Relaxed structures from a DFT study of Ge at the coincidence interface of Mo(001) with TiN(001)

They can include metastable forms and reference structures, such as a clean host or a free molecule. Learned potentials proposed many of the starting structures, and made any amorphous part.

A periodic cell (1 Ge and 127 Mo atoms), relaxed in r2SCAN:
128
Lattice="12.6031 0 0 0 12.6031 0 0 0 12.6031" pbc="T T T"
Ge 0 0 -0.001
Mo 3.122 0 0.001
Mo 6.301 0.001 0
Mo -0.001 3.122 0
Mo 6.301 3.15 0
Mo 3.154 3.155 -0.001
Mo 9.447 3.156 0
Mo 0 6.302 0
Mo 3.149 6.302 -0.001
Mo 6.301 6.302 0
Mo 9.453 6.302 0
Mo 3.155 9.449 -0.001
Mo 9.448 9.449 0
Mo 0 9.482 -0.001
Mo 6.302 9.454 -0.001
Mo 1.589 1.59 1.59
Mo 4.727 1.576 1.574
Mo 7.874 1.575 1.575
Mo 11.012 1.593 1.59
Mo 1.574 4.729 1.573
Mo 4.724 4.726 1.575
Mo 7.878 4.725 1.575
Mo 11.029 4.729 1.574
Mo 1.574 7.876 1.573
Mo 4.724 7.88 1.575
Mo 7.879 7.88 1.575
Mo 11.028 7.876 1.575
Mo 1.592 11.014 1.589
Mo 4.729 11.03 1.573
Mo 7.875 11.029 1.574
Mo 11.012 11.013 1.592
Mo -0.001 0.001 3.122
Mo 6.301 0.001 3.148
Mo 3.148 3.15 3.148
Mo 6.301 3.15 3.149
Mo 9.453 3.151 3.149
Mo 0 6.303 3.149
Mo 3.149 6.303 3.148
Mo 9.455 6.303 3.148
Mo 3.148 9.455 3.148
Mo 6.301 9.455 3.148
Mo 9.454 9.456 3.149
Mo 3.155 0.001 3.156
Mo 9.447 0.001 3.155
Mo -0.001 3.156 3.154
Mo 6.301 6.303 3.155
Mo 0 9.449 3.154
Mo 1.574 1.575 4.727
Mo 4.723 1.576 4.723
Mo 7.879 1.576 4.724
Mo 11.028 1.576 4.728
Mo 1.575 4.725 4.723
Mo 4.726 4.729 4.727
Mo 7.874 4.729 4.727
Mo 11.027 4.725 4.723
Mo 1.576 7.88 4.723
Mo 4.727 7.877 4.727
Mo 7.876 7.877 4.727
Mo 11.028 7.879 4.723
Mo 1.574 11.029 4.728
Mo 4.724 11.028 4.723
Mo 7.879 11.03 4.724
Mo 11.029 11.029 4.729
Mo 0 0.001 6.301
Mo 3.148 0 6.302
Mo 6.301 0.001 6.301
Mo 9.454 0.001 6.301
Mo 0 3.15 6.301
Mo 3.148 3.149 6.301
Mo 9.454 3.149 6.301
Mo 6.301 3.157 6.301
Mo 0 6.302 6.301
Mo 3.156 6.302 6.301
Mo 6.301 6.302 6.301
Mo 9.447 6.302 6.302
Mo 6.302 9.447 6.301
Mo 0 9.454 6.301
Mo 3.148 9.455 6.301
Mo 9.454 9.455 6.301
Mo 1.574 1.575 7.874
Mo 4.724 1.575 7.878
Mo 7.879 1.576 7.879
Mo 11.029 1.575 7.874
Mo 1.574 4.725 7.879
Mo 4.727 4.727 7.876
Mo 7.875 4.728 7.875
Mo 11.027 4.724 7.879
Mo 1.575 7.879 7.879
Mo 4.728 7.876 7.875
Mo 7.876 7.875 7.875
Mo 11.028 7.879 7.879
Mo 1.574 11.028 7.875
Mo 4.724 11.028 7.879
Mo 7.879 11.028 7.879
Mo 11.029 11.029 7.875
Mo 3.156 0 9.448
Mo 9.448 0 9.447
Mo 0 3.155 9.448
Mo 6.301 6.302 9.448
Mo 0 9.448 9.448
Mo 0 0 9.481
Mo 6.302 0 9.454
Mo 3.149 3.148 9.454
Mo 6.301 3.149 9.455
Mo 9.454 3.149 9.454
Mo -0.001 6.302 9.454
Mo 3.147 6.301 9.454
Mo 9.454 6.301 9.454
Mo 3.149 9.454 9.453
Mo 6.302 9.454 9.454
Mo 9.454 9.454 9.454
Mo 1.591 1.591 11.011
Mo 4.728 1.575 11.028
Mo 7.874 1.574 11.03
Mo 11.011 1.59 11.013
Mo 1.575 4.728 11.028
Mo 4.724 4.724 11.028
Mo 7.879 4.725 11.027
Mo 11.029 4.728 11.029
Mo 1.574 7.875 11.028
Mo 4.724 7.879 11.028
Mo 7.879 7.878 11.027
Mo 11.028 7.875 11.029
Mo 1.59 11.011 11.012
Mo 4.729 11.029 11.027
Mo 7.875 11.028 11.028
Mo 11.013 11.014 11.013
Mo 9.48 0.001 12.602

A periodic cell (1 Ge and 128 Mo atoms), relaxed in r2SCAN:
129
Lattice="12.6031 0 0 0 12.6031 0 0 0 12.6031" pbc="T T T"
Mo 11.946 0.007 0
Mo 7.886 1.612 1.602
Mo 4.807 1.656 1.645
Mo 10.963 1.659 1.648
Mo 1.585 4.748 1.566
Mo 4.736 4.745 1.573
Mo 7.885 4.745 1.575
Mo 11.036 4.746 1.575
Mo 1.584 7.868 1.567
Mo 4.735 7.869 1.573
Mo 7.885 7.87 1.575
Mo 11.036 7.87 1.575
Mo 4.806 10.958 1.645
Mo 7.885 11.003 1.602
Mo 10.964 10.959 1.648
Mo 1.582 1.701 1.688
Mo 1.584 10.916 1.688
Mo 3.16 6.307 3.149
Mo 3.189 0.005 3.159
Mo 6.33 0.005 3.166
Mo 9.441 0.006 3.168
Mo 12.581 0.006 3.162
Mo 3.167 3.186 3.174
Mo 6.317 3.18 3.169
Mo 9.451 3.181 3.172
Mo 12.601 3.187 3.176
Mo 0.008 6.308 3.152
Mo 6.309 6.308 3.151
Mo 9.46 6.308 3.15
Mo 0 9.43 3.176
Mo 3.167 9.428 3.175
Mo 6.317 9.435 3.169
Mo 9.451 9.435 3.171
Mo 1.584 1.577 4.736
Mo 4.735 1.583 4.735
Mo 7.884 1.586 4.734
Mo 11.036 1.584 4.736
Mo 1.584 4.736 4.725
Mo 4.736 4.737 4.726
Mo 7.884 4.736 4.725
Mo 11.034 4.737 4.728
Mo 1.583 7.879 4.725
Mo 4.737 7.879 4.727
Mo 7.884 7.879 4.724
Mo 11.034 7.878 4.727
Mo 1.584 11.038 4.736
Mo 4.735 11.03 4.734
Mo 7.884 11.029 4.734
Mo 11.036 11.032 4.736
Mo 0.01 0.006 6.298
Mo 3.156 0.006 6.296
Mo 6.31 0.005 6.296
Mo 9.459 0.006 6.298
Mo 0.007 3.161 6.298
Mo 3.159 3.16 6.297
Mo 6.31 3.161 6.296
Mo 9.459 3.162 6.298
Mo 0.012 6.308 6.298
Mo 3.154 6.307 6.296
Mo 6.305 6.307 6.297
Mo 9.464 6.308 6.297
Mo 0.007 9.454 6.297
Mo 3.16 9.454 6.296
Mo 6.31 9.453 6.296
Mo 9.46 9.453 6.298
Mo 1.582 1.577 7.858
Mo 4.733 1.583 7.857
Mo 7.885 1.585 7.859
Mo 11.034 1.584 7.859
Mo 1.583 4.735 7.87
Mo 4.736 4.737 7.867
Mo 7.885 4.735 7.87
Mo 11.033 4.736 7.868
Mo 1.583 7.879 7.87
Mo 4.735 7.878 7.867
Mo 7.885 7.878 7.869
Mo 11.033 7.878 7.868
Mo 1.582 11.037 7.859
Mo 4.734 11.03 7.858
Mo 7.885 11.028 7.86
Mo 11.034 11.031 7.859
Mo 3.188 0.006 9.433
Mo 6.329 0.005 9.426
Mo 9.44 0.006 9.428
Mo 12.581 0.006 9.435
Mo -0.001 3.186 9.419
Mo 3.166 3.185 9.419
Mo 6.319 3.18 9.423
Mo 9.452 3.179 9.425
Mo 0.007 6.307 9.445
Mo 3.158 6.307 9.443
Mo 6.309 6.307 9.444
Mo 9.46 6.307 9.443
Mo -0.001 9.429 9.42
Mo 3.168 9.428 9.419
Mo 6.318 9.433 9.422
Mo 9.452 9.434 9.425
Mo 1.582 1.697 10.908
Mo 4.806 1.656 10.946
Mo 10.963 1.657 10.949
Mo 1.584 10.916 10.908
Mo 4.806 10.955 10.946
Mo 10.962 10.959 10.949
Mo 7.884 1.611 10.992
Mo 1.582 4.747 11.028
Mo 4.733 4.744 11.019
Mo 7.885 4.744 11.019
Mo 11.034 4.745 11.021
Mo 1.581 7.867 11.029
Mo 4.734 7.868 11.02
Mo 7.885 7.869 11.019
Mo 11.034 7.869 11.021
Mo 7.883 11.002 10.991
Ge 1.584 0.006 12.601
Mo 3.825 0.004 12.594
Mo 6.43 0.006 12.597
Mo 9.339 0.006 12.6
Mo 3.187 3.17 12.598
Mo 6.329 3.177 12.598
Mo 9.44 3.178 12.599
Mo 12.581 3.172 12.599
Mo 0.009 6.308 12.601
Mo 3.157 6.306 12.597
Mo 6.31 6.307 12.598
Mo 9.459 6.307 12.599
Mo 3.188 9.443 12.599
Mo 6.329 9.437 12.598
Mo 9.441 9.437 12.599
Mo 12.582 9.444 12.6

A periodic cell (1 Ge, 73 Mo, 36 N and 36 Ti atoms), relaxed in r2SCAN with the first 26 atoms held:
146
Lattice="6.3013 6.3013 0 -6.3013 6.3013 0 -0.3913 -0.3913 23.6406" pbc="T T T"
Ti 0.128 2.231 19.224
N -2.032 6.373 19.151
Ti 2.118 4.221 19.257
N -4.114 4.291 19.339
Ti 0.077 6.375 19.267
Ti -2.03 8.482 19.267
Ti 2.101 8.51 19.252
Ti 0.106 10.506 19.252
Ti -2.035 4.213 19.351
N 0.045 4.298 19.352
N 4.235 4.281 19.358
N 2.178 6.338 19.358
Ti -4.191 6.37 19.351
Ti 4.269 6.372 19.354
N 0.043 8.448 19.354
N -4.107 8.45 19.352
N 0.029 0.049 19.465
N -2.054 2.132 19.465
Mo -3.588 4.816 21.495
Mo -0.289 4.812 21.5
Mo 2.977 5.08 21.509
Mo -3.592 8.115 21.5
Mo -0.277 8.128 21.508
Mo -0.518 1.585 21.584
Mo 3.044 7.966 21.555
Mo -0.438 11.449 21.555
Mo 0.067 2.17 0.99
Mo -3.088 5.318 0.979
Mo 0.054 5.32 0.972
Mo 3.193 5.297 0.979
Mo -3.083 8.459 0.973
Mo 0.048 8.452 0.977
Mo 3.191 8.469 0.994
Mo 0.064 11.596 0.994
Mo -1.52 3.744 2.528
Mo 1.633 3.736 2.519
Mo -4.663 6.885 2.527
Mo -1.518 6.887 2.502
Mo 1.625 6.882 2.519
Mo -1.521 10.03 2.52
Mo 1.63 10.035 2.527
Mo 4.781 6.884 2.574
Mo 0.056 2.162 4.115
Mo -3.095 5.31 4.138
Mo 0.055 5.32 4.13
Mo 3.204 5.307 4.138
Mo -3.088 8.46 4.132
Mo 3.197 8.461 4.139
Mo 0.056 11.602 4.138
Mo 0.054 8.46 4.152
Mo -1.527 3.741 5.672
Mo 1.639 3.743 5.67
Mo -4.665 6.879 5.671
Mo -1.52 6.886 5.683
Mo 1.633 6.885 5.686
Mo 4.772 6.877 5.686
Mo -1.52 10.038 5.687
Mo 1.63 10.036 5.688
Mo 0.056 2.16 7.191
Mo -3.094 5.311 7.296
Mo 0.056 5.343 7.276
Mo 3.205 5.308 7.292
Mo -3.062 8.461 7.277
Mo 0.055 8.459 7.288
Mo 3.174 8.461 7.275
Mo 0.055 11.579 7.276
Mo -1.396 3.614 8.752
Mo 1.511 3.615 8.753
Mo -1.604 6.799 8.846
Mo 1.718 6.798 8.844
Mo -4.791 7.006 8.75
Mo 4.904 7.007 8.757
Mo -1.607 10.125 8.847
Mo 1.719 10.122 8.841
Ge 0.056 8.462 10.056
Mo 0.059 2.157 10.561
Mo 0.064 5.768 10.71
Mo -2.643 8.465 10.707
Mo 2.744 8.462 10.719
Mo 0.059 11.151 10.718
Mo -2.177 4.386 10.991
Mo 2.29 4.394 10.992
Mo -4.018 6.228 10.992
Mo 4.13 6.235 10.999
Ti 0.06 8.465 12.688
N 0.058 6.345 12.825
N -2.061 8.463 12.822
N 2.175 8.461 12.841
N 0.056 10.58 12.84
N 0.055 2.159 12.886
Ti 0.056 0.116 12.979
Ti -1.988 2.16 12.98
Ti 2.102 2.164 12.982
Ti -4.188 4.217 13.019
Ti 0.06 4.204 12.98
N -2.043 4.261 13.025
N 2.159 4.262 13.033
N -4.145 6.362 13.026
Ti -1.999 6.405 13.004
Ti 2.116 6.404 13.017
N 4.26 6.363 13.04
Ti -2.001 10.521 13.017
N -2.046 6.36 15.045
Ti 0.059 6.382 15.036
Ti -2.022 8.465 15.035
N 0.059 8.463 15.001
N -2.052 2.161 15.09
Ti 0.057 2.161 15.123
N -4.141 4.264 15.074
Ti -2.04 4.257 15.056
N 0.056 4.271 15.077
Ti 2.155 4.259 15.074
N 4.259 4.265 15.075
N -6.244 6.353 15.091
Ti -4.148 6.363 15.056
N 2.161 6.363 15.075
Ti 4.263 6.366 15.076
N -4.134 8.461 15.077
Ti 2.14 8.463 15.06
Ti 0.057 10.545 15.058
Ti 0.041 0.057 17.246
Ti -2.047 2.144 17.246
N 0.056 2.16 17.193
N -2.044 4.249 17.209
Ti -4.127 4.279 17.18
Ti 0.039 4.282 17.198
N 2.159 4.262 17.187
Ti 4.26 4.287 17.198
N -4.155 6.361 17.209
Ti -2.048 6.356 17.184
N 0.065 6.365 17.177
Ti 2.182 6.363 17.198
N 4.262 6.366 17.228
Ti -4.124 8.443 17.198
N -2.04 8.47 17.176
Ti 0.046 8.452 17.195
N 2.159 8.464 17.179
N 0.058 10.563 17.179
Mo -1.912 6.494 22.942
Mo 1.241 3.345 22.989
Mo -1.909 3.368 23.027
Mo -5.039 6.496 23.026
Mo 1.222 6.498 22.984
Mo -1.906 9.627 22.984
Mo 1.233 9.636 22.994
Mo 4.383 6.487 23.174

A periodic cell (1 Ge, 73 Mo, 36 N and 36 Ti atoms), relaxed in r2SCAN with the first 26 atoms held:
146
Lattice="6.3013 6.3013 0 -6.3013 6.3013 0 -0.3913 -0.3913 23.6406" pbc="T T T"
Ti 0.128 2.231 19.224
N -2.032 6.373 19.151
Ti 2.118 4.221 19.257
N -4.114 4.291 19.339
Ti 0.077 6.375 19.267
Ti -2.03 8.482 19.267
Ti 2.101 8.51 19.252
Ti 0.106 10.506 19.252
Ti -2.035 4.213 19.351
N 0.045 4.298 19.352
N 4.235 4.281 19.358
N 2.178 6.338 19.358
Ti -4.191 6.37 19.351
Ti 4.269 6.372 19.354
N 0.043 8.448 19.354
N -4.107 8.45 19.352
N 0.029 0.049 19.465
N -2.054 2.132 19.465
Mo -3.588 4.816 21.495
Mo -0.289 4.812 21.5
Mo 2.977 5.08 21.509
Mo -3.592 8.115 21.5
Mo -0.277 8.128 21.508
Mo -0.518 1.585 21.584
Mo 3.044 7.966 21.555
Mo -0.438 11.449 21.555
Mo 0.099 2.171 0.984
Mo -3.057 5.318 0.974
Mo 0.085 5.322 0.971
Mo 3.224 5.295 0.977
Mo -3.05 8.457 0.97
Mo 0.08 8.453 0.972
Mo 3.219 8.469 0.994
Mo 0.094 11.595 0.992
Mo -1.477 3.745 2.519
Mo 1.676 3.736 2.513
Mo -4.62 6.884 2.521
Mo -1.476 6.887 2.508
Mo 1.667 6.884 2.524
Mo -1.477 10.029 2.525
Mo 1.673 10.035 2.534
Mo 4.824 6.883 2.566
Mo 0.113 2.161 4.101
Mo -3.038 5.312 4.126
Mo 0.113 5.32 4.126
Mo 3.261 5.307 4.127
Mo -3.029 8.461 4.124
Mo 0.113 8.46 4.138
Mo 3.255 8.462 4.141
Mo 0.114 11.601 4.135
Mo -1.454 3.749 5.647
Mo 1.71 3.745 5.657
Mo -4.593 6.877 5.658
Mo -1.453 6.887 5.697
Mo 1.707 6.885 5.699
Mo 4.845 6.871 5.663
Mo -1.454 10.037 5.7
Mo 1.704 10.036 5.703
Mo 0.147 2.162 7.161
Mo -3.018 5.321 7.276
Mo 3.281 5.299 7.274
Mo 0.136 5.362 7.277
Mo -2.971 8.462 7.277
Mo 0.137 8.46 7.269
Mo 3.273 8.46 7.263
Mo 0.137 11.562 7.276
Mo 1.593 3.615 8.729
Mo -1.288 3.667 8.689
Mo -4.708 7.009 8.727
Mo 5.015 6.955 8.693
Mo -1.504 6.843 8.9
Mo 1.848 6.773 8.891
Mo -1.507 10.083 8.9
Mo 1.851 10.153 8.892
Mo 0.27 8.465 10.005
Ge 3.39 8.461 10.212
Mo 0.161 2.158 10.54
Mo 0.069 5.697 10.664
Mo -2.657 8.465 10.653
Mo 0.063 11.236 10.657
Mo 2.293 4.379 11.009
Mo -2.159 4.461 10.982
Mo -4.01 6.242 11.007
Mo 4.14 6.162 10.991
Ti 0.018 8.464 12.698
N 0.036 6.338 12.837
N -2.08 8.463 12.831
Ti -2.102 2.161 12.885
N 0.021 2.158 12.88
N 0.034 10.588 12.852
Ti 0.032 0.126 12.979
Ti 2.093 2.163 12.986
Ti -4.225 4.175 13.002
Ti 0.035 4.194 12.982
N -2.077 4.254 13.002
N 2.139 4.259 13.034
N -4.164 6.365 13.026
Ti -2.002 6.411 12.999
Ti 2.079 6.448 13.003
N 4.225 6.37 13.014
N 2.097 8.46 13.018
Ti -2.002 10.517 13.009
Ti -2.066 4.24 15.031
Ti -4.167 6.367 15.048
N -2.063 6.352 15.044
Ti 0.042 6.379 15.043
Ti 4.237 6.381 15.05
Ti -2.045 8.466 15.049
N 0.031 8.465 15.036
N 0.035 0.054 15.083
N -2.071 2.161 15.071
Ti 0.031 2.162 15.115
N 2.146 2.159 15.077
N -4.164 4.264 15.071
N 0.034 4.27 15.071
Ti 2.135 4.254 15.066
N 4.241 4.273 15.074
N 2.139 6.363 15.072
Ti 2.112 8.464 15.117
Ti 0.04 10.547 15.069
Ti 0.028 0.061 17.241
N 0.045 2.161 17.187
N -2.055 4.248 17.201
Ti -4.136 4.283 17.192
Ti 0.026 4.279 17.193
N 2.148 4.263 17.187
Ti 4.25 4.29 17.2
N -4.166 6.361 17.209
Ti -2.061 6.355 17.186
N 0.055 6.363 17.181
Ti 2.176 6.363 17.209
N 4.252 6.369 17.22
Ti -4.133 8.442 17.196
N -2.052 8.471 17.181
Ti 0.03 8.45 17.2
N 2.149 8.463 17.204
N 0.048 10.566 17.184
Ti -2.052 2.144 17.263
Mo -1.897 6.493 22.946
Mo 1.259 3.347 22.988
Mo -1.894 3.368 23.023
Mo -5.024 6.495 23.023
Mo 1.234 6.499 22.988
Mo -1.89 9.628 22.989
Mo 1.248 9.635 22.999
Mo 4.396 6.487 23.172

A periodic cell (1 Ge, 73 Mo, 36 N and 36 Ti atoms), relaxed in r2SCAN with the first 26 atoms held:
146
Lattice="6.3013 6.3013 0 -6.3013 6.3013 0 -0.3913 -0.3913 23.6406" pbc="T T T"
Ti 0.128 2.231 19.224
N -2.032 6.373 19.151
Ti 2.118 4.221 19.257
N -4.114 4.291 19.339
Ti 0.077 6.375 19.267
Ti -2.03 8.482 19.267
Ti 2.101 8.51 19.252
Ti 0.106 10.506 19.252
Ti -2.035 4.213 19.351
N 0.045 4.298 19.352
N 4.235 4.281 19.358
N 2.178 6.338 19.358
Ti -4.191 6.37 19.351
Ti 4.269 6.372 19.354
N 0.043 8.448 19.354
N -4.107 8.45 19.352
N 0.029 0.049 19.465
N -2.054 2.132 19.465
Mo -3.588 4.816 21.495
Mo -0.289 4.812 21.5
Mo 2.977 5.08 21.509
Mo -3.592 8.115 21.5
Mo -0.277 8.128 21.508
Mo -0.518 1.585 21.584
Mo 3.044 7.966 21.555
Mo -0.438 11.449 21.555
Mo 0.068 2.139 0.987
Mo -3.088 5.285 0.974
Mo 0.055 5.292 0.971
Mo 3.195 5.265 0.975
Mo -3.079 8.426 0.971
Mo 0.047 8.42 0.97
Mo 3.187 8.436 0.993
Mo 0.064 11.562 0.99
Mo -1.522 3.698 2.519
Mo 1.634 3.691 2.51
Mo -4.663 6.837 2.521
Mo -1.518 6.841 2.507
Mo 1.624 6.838 2.524
Mo -1.521 9.983 2.524
Mo 1.628 9.989 2.533
Mo 4.78 6.837 2.569
Mo 0.057 2.103 4.102
Mo 3.205 5.248 4.128
Mo -3.097 5.251 4.127
Mo 0.055 5.257 4.132
Mo -3.086 8.4 4.126
Mo 0.054 8.397 4.137
Mo 3.196 8.4 4.135
Mo 0.055 11.541 4.132
Mo -1.532 3.666 5.646
Mo 1.644 3.667 5.645
Mo -4.665 6.802 5.658
Mo -1.522 6.808 5.697
Mo 1.632 6.807 5.699
Mo 4.769 6.802 5.674
Mo -1.519 9.967 5.7
Mo 1.629 9.964 5.703
Mo 0.055 2.066 7.161
Mo -3.103 5.233 7.277
Mo 0.056 5.241 7.266
Mo 3.214 5.23 7.274
Mo -3.044 8.377 7.277
Mo 0.053 8.371 7.268
Mo 3.155 8.377 7.276
Mo 0.056 11.486 7.277
Mo -1.451 3.501 8.688
Mo 1.564 3.5 8.689
Mo -4.79 6.922 8.727
Mo 4.904 6.922 8.732
Mo -1.627 6.671 8.895
Mo 1.741 6.668 8.892
Mo -1.566 10.022 8.898
Mo 1.678 10.021 8.895
Mo 0.059 8.26 10.008
Ge 0.057 5.122 10.208
Mo 0.052 2.043 10.536
Mo -2.718 8.454 10.654
Mo 2.827 8.453 10.66
Mo 0.059 11.167 10.654
Mo -2.247 4.375 10.982
Mo 2.364 4.379 10.983
Mo -4.029 6.221 11.008
Mo 4.144 6.225 11.015
Ti 0.061 8.505 12.7
N -2.066 8.483 12.836
N 0.056 2.19 12.878
Ti 0.062 4.315 12.892
N 2.185 8.482 12.851
N 0.057 10.6 12.851
Ti 0.057 0.124 12.983
Ti -1.978 2.184 12.978
Ti 2.092 2.187 12.982
Ti -4.192 4.218 13.012
N -2.035 4.295 13.001
N 2.152 4.295 13.009
N -4.146 6.381 13.026
Ti -1.953 6.443 12.992
N 0.06 6.426 13.001
Ti 2.075 6.442 13.001
N 4.263 6.381 13.038
Ti -1.995 10.521 13.009
Ti -2.024 4.281 15.03
Ti 2.141 4.283 15.049
Ti -4.153 6.38 15.048
N -2.044 6.383 15.042
Ti -2.024 8.482 15.044
N 0.06 8.49 15.035
N 0.058 0.073 15.09
N -2.049 2.182 15.082
Ti 0.058 2.188 15.116
N 2.167 2.18 15.069
N -4.132 4.281 15.073
N 0.057 4.288 15.057
N 4.252 4.282 15.073
Ti 0.063 6.406 15.097
N 2.162 6.385 15.072
Ti 4.267 6.383 15.067
Ti 2.141 8.481 15.068
Ti 0.058 10.564 15.074
Ti 0.041 0.067 17.245
Ti -2.044 2.154 17.242
N 0.056 2.171 17.186
Ti -4.123 4.289 17.183
N -2.042 4.26 17.2
Ti 0.039 4.287 17.213
N 2.157 4.273 17.178
Ti 4.258 4.298 17.199
N -4.155 6.371 17.208
Ti -2.052 6.363 17.192
N 0.065 6.375 17.201
Ti 2.188 6.373 17.209
N 4.264 6.377 17.228
Ti -4.126 8.456 17.193
N -2.042 8.48 17.182
Ti 0.046 8.464 17.201
N 2.162 8.474 17.184
N 0.059 10.576 17.184
Mo -1.912 6.476 22.945
Mo 1.24 3.328 22.985
Mo -1.909 3.353 23.024
Mo -5.038 6.48 23.024
Mo 1.221 6.481 22.985
Mo -1.907 9.611 22.987
Mo 1.233 9.619 22.997
Mo 4.383 6.471 23.173

A periodic cell (1 Ge, 73 Mo, 36 N and 36 Ti atoms), relaxed in r2SCAN with the first 26 atoms held:
146
Lattice="6.3013 6.3013 0 -6.3013 6.3013 0 -0.3913 -0.3913 23.6406" pbc="T T T"
Ti 0.128 2.231 19.224
N -2.032 6.373 19.151
Ti 2.118 4.221 19.257
N -4.114 4.291 19.339
Ti 0.077 6.375 19.267
Ti -2.03 8.482 19.267
Ti 2.101 8.51 19.252
Ti 0.106 10.506 19.252
Ti -2.035 4.213 19.351
N 0.045 4.298 19.352
N 4.235 4.281 19.358
N 2.178 6.338 19.358
Ti -4.191 6.37 19.351
Ti 4.269 6.372 19.354
N 0.043 8.448 19.354
N -4.107 8.45 19.352
N 0.029 0.049 19.465
N -2.054 2.132 19.465
Mo -3.588 4.816 21.495
Mo -0.289 4.812 21.5
Mo 2.977 5.08 21.509
Mo -3.592 8.115 21.5
Mo -0.277 8.128 21.508
Mo -0.518 1.585 21.584
Mo 3.044 7.966 21.555
Mo -0.438 11.449 21.555
Mo 0.065 2.168 0.99
Mo -3.09 5.315 0.979
Mo 0.053 5.32 0.975
Mo 3.193 5.295 0.977
Mo 0.046 8.45 0.974
Mo -3.083 8.457 0.976
Mo 3.189 8.465 0.992
Mo 0.061 11.593 0.992
Mo -1.524 3.739 2.527
Mo 1.631 3.734 2.532
Mo -4.666 6.88 2.527
Mo -1.521 6.883 2.513
Mo 1.621 6.88 2.527
Mo -1.524 10.025 2.527
Mo 1.626 10.03 2.543
Mo 4.775 6.878 2.598
Mo 0.053 2.156 4.111
Mo -3.097 5.306 4.137
Mo 0.052 5.314 4.135
Mo 3.2 5.302 4.128
Mo -3.091 8.456 4.136
Mo 0.049 8.453 4.138
Mo 3.193 8.454 4.129
Mo 0.051 11.596 4.128
Mo -1.531 3.743 5.66
Mo 1.639 3.742 5.673
Mo -4.662 6.873 5.658
Mo -1.53 6.874 5.702
Mo 1.623 6.874 5.694
Mo 4.766 6.869 5.715
Mo -1.529 10.026 5.694
Mo 1.628 10.032 5.694
Mo 0.058 2.161 7.174
Mo -3.105 5.298 7.305
Mo 0.037 5.332 7.3
Mo 3.207 5.308 7.299
Mo -3.07 8.441 7.3
Mo 0.045 8.448 7.259
Mo 3.159 8.445 7.267
Mo 0.043 11.563 7.264
Mo -1.441 3.577 8.729
Mo 1.507 3.609 8.737
Mo -4.827 6.962 8.726
Ge 4.91 7.009 8.752
Mo -1.619 6.786 8.879
Mo 1.726 6.797 8.883
Mo -1.608 10.13 8.885
Mo 1.702 10.105 8.864
Mo 0.024 8.427 10.014
Mo 0.107 2.206 10.552
Mo 0.049 5.628 10.591
Mo -2.782 8.452 10.588
Mo 2.723 8.463 10.732
Mo 0.056 11.131 10.729
Mo -2.196 4.378 10.998
Mo 2.31 4.415 10.989
Mo -4.028 6.207 10.996
Mo 4.125 6.231 11.003
Ti 0.065 8.468 12.581
N 0.058 6.344 12.828
N -2.06 8.463 12.825
N 0.06 2.163 12.881
N 2.165 8.46 12.861
N 0.056 10.57 12.86
Ti 0.058 0.121 12.982
Ti -1.983 2.163 12.983
Ti 2.105 2.165 12.969
Ti -4.193 4.212 13.019
Ti 0.061 4.208 12.969
N -2.045 4.264 13.019
N 2.159 4.262 13.023
N -4.142 6.36 13.018
Ti -1.98 6.426 12.983
Ti 2.103 6.408 12.999
N 4.262 6.366 13.021
Ti -1.996 10.509 12.997
Ti -2.036 4.258 15.048
Ti -4.147 6.369 15.048
N -2.044 6.361 15.037
Ti -2.019 8.464 15.049
N 0.058 8.463 15.024
N -2.053 2.161 15.087
Ti 0.059 2.163 15.118
N -4.141 4.265 15.074
N 0.058 4.273 15.071
Ti 2.154 4.257 15.071
N 4.257 4.265 15.066
N -6.243 6.352 15.087
Ti 0.058 6.385 15.05
N 2.161 6.361 15.067
Ti 4.264 6.367 15.057
N -4.131 8.463 15.07
Ti 2.133 8.46 15.058
Ti 0.054 10.538 15.058
Ti 0.04 0.055 17.242
Ti -2.048 2.143 17.243
N 0.056 2.16 17.187
Ti -4.126 4.28 17.182
N -2.044 4.25 17.207
Ti 0.037 4.283 17.197
N 2.16 4.263 17.184
Ti 4.261 4.29 17.198
N -4.155 6.361 17.207
Ti -2.049 6.356 17.184
N 0.066 6.365 17.181
Ti 2.185 6.364 17.198
N 4.262 6.367 17.223
Ti -4.123 8.442 17.197
N -2.04 8.472 17.18
Ti 0.046 8.451 17.198
N 2.159 8.463 17.181
N 0.059 10.563 17.18
Mo -1.913 6.492 22.945
Mo 1.24 3.343 22.995
Mo -1.911 3.367 23.026
Mo -5.038 6.495 23.026
Mo 1.221 6.496 22.99
Mo -1.909 9.627 22.989
Mo 1.231 9.635 23.004
Mo 4.384 6.487 23.187
